Relaxed structures from a DFT study of these cases:
- Sr4Zr3O10 (P21/c)
- Ruddlesden-Popper Sr4Zr3O10; stress-free
- perovskite SrZrO3; stress-free
- rock-salt SrO; stress-free

They can include metastable forms, forms that only their symmetry keeps from distorting, and reference structures, such as a clean host or a free molecule. Many lattices were held, and may come from another functional. Learned potentials proposed many of the starting structures, and made any amorphous part.

A crystal, started in the Ruddlesden–Popper n = 3 structure (Sr4Zr3O10), loosely relaxed in PBEsol with the lattice free:
{"group": "Pc", "cell": {"a": 14.742, "b": 5.803, "c": 5.802, "beta": 101.18}, "sites": [["O", "2a", 0.02, 0.0369, 0.795], ["O", "2a", 0.1404, 0.3203, 0.5652], ["O", "2a", 0.2628, 0.033, 0.3522], ["O", "2a", 0.301, 0.4641, 0.9407], ["O", "2a", 0.424, 0.1847, 0.6902], ["O", "2a", 0.5749, 0.3162, 0.2671], ["O", "2a", 0.697, 0.0376, 0.6374], ["O", "2a", 0.7378, 0.4636, 0.0827], ["O", "2a", 0.8582, 0.1762, 0.449], ["O", "2a", 0.9784, 0.4618, 0.1988], ["Sr", "2a", 0.1392, 0.25, 0.0781], ["Sr", "2a", 0.4112, 0.2392, 0.2408], ["Sr", "2a", 0.5871, 0.2608, 0.8264], ["Sr", "2a", 0.8591, 0.2544, 0.8972], ["Zr", "2a", 0.2832, 0.2503, 0.6519], ["Zr", "2a", 0.7155, 0.2488, 0.36], ["Zr", "2a", 0.9992, 0.2489, 0.4942]]}

A crystal, started in the Ruddlesden–Popper n = 3 structure (Sr4Zr3O10), relaxed in PBEsol with the lattice free:
{"group": "P2_1/c", "cell": {"a": 14.748, "b": 5.789, "c": 5.809, "beta": 100.88}, "sites": [["O", "4e", 0.0761, 0.5659, 0.3166], ["O", "4e", 0.198, 0.2133, 0.5688], ["O", "4e", 0.2385, 0.7133, 0.6619], ["O", "4e", 0.3592, 0.0748, 0.9128], ["O", "4e", 0.4778, 0.7124, 0.7771], ["Sr", "4e", 0.0885, 0.511, 0.7734], ["Sr", "4e", 0.3599, 0.5051, 0.9644], ["Zr", "2b", 0.5, 0, 0], ["Zr", "4e", 0.2167, 0.0015, 0.8632]]}

A crystal, started in the Ruddlesden–Popper n = 3 structure (Sr4Zr3O10), relaxed in r2SCAN+rVV10 with the lattice free:
{"group": "P2_1/c", "cell": {"a": 14.813, "b": 5.806, "c": 5.81, "beta": 100.9}, "sites": [["O", "4e", 0.0761, 0.5621, 0.3114], ["O", "4e", 0.1994, 0.2144, 0.5698], ["O", "4e", 0.2378, 0.7143, 0.66], ["O", "4e", 0.3593, 0.0718, 0.9145], ["O", "4e", 0.4787, 0.7122, 0.7777], ["Sr", "4e", 0.0884, 0.5106, 0.777], ["Sr", "4e", 0.3599, 0.5042, 0.9616], ["Zr", "2b", 0.5, 0, 0], ["Zr", "4e", 0.2169, 0.0015, 0.8634]]}

A crystal, started in the Ruddlesden–Popper n = 3 structure (Sr4Zr3O10), relaxed in LDA with the lattice free:
{"group": "P2_1/c", "cell": {"a": 14.616, "b": 5.738, "c": 5.761, "beta": 100.82}, "sites": [["O", "4e", 0.0758, 0.5677, 0.3188], ["O", "4e", 0.1974, 0.2118, 0.5679], ["O", "4e", 0.2394, 0.712, 0.6643], ["O", "4e", 0.3592, 0.0777, 0.9118], ["O", "4e", 0.4768, 0.7113, 0.7778], ["Sr", "4e", 0.0882, 0.5104, 0.7726], ["Sr", "4e", 0.3598, 0.5059, 0.967], ["Zr", "2b", 0.5, 0, 0], ["Zr", "4e", 0.2168, 0.0015, 0.8642]]}
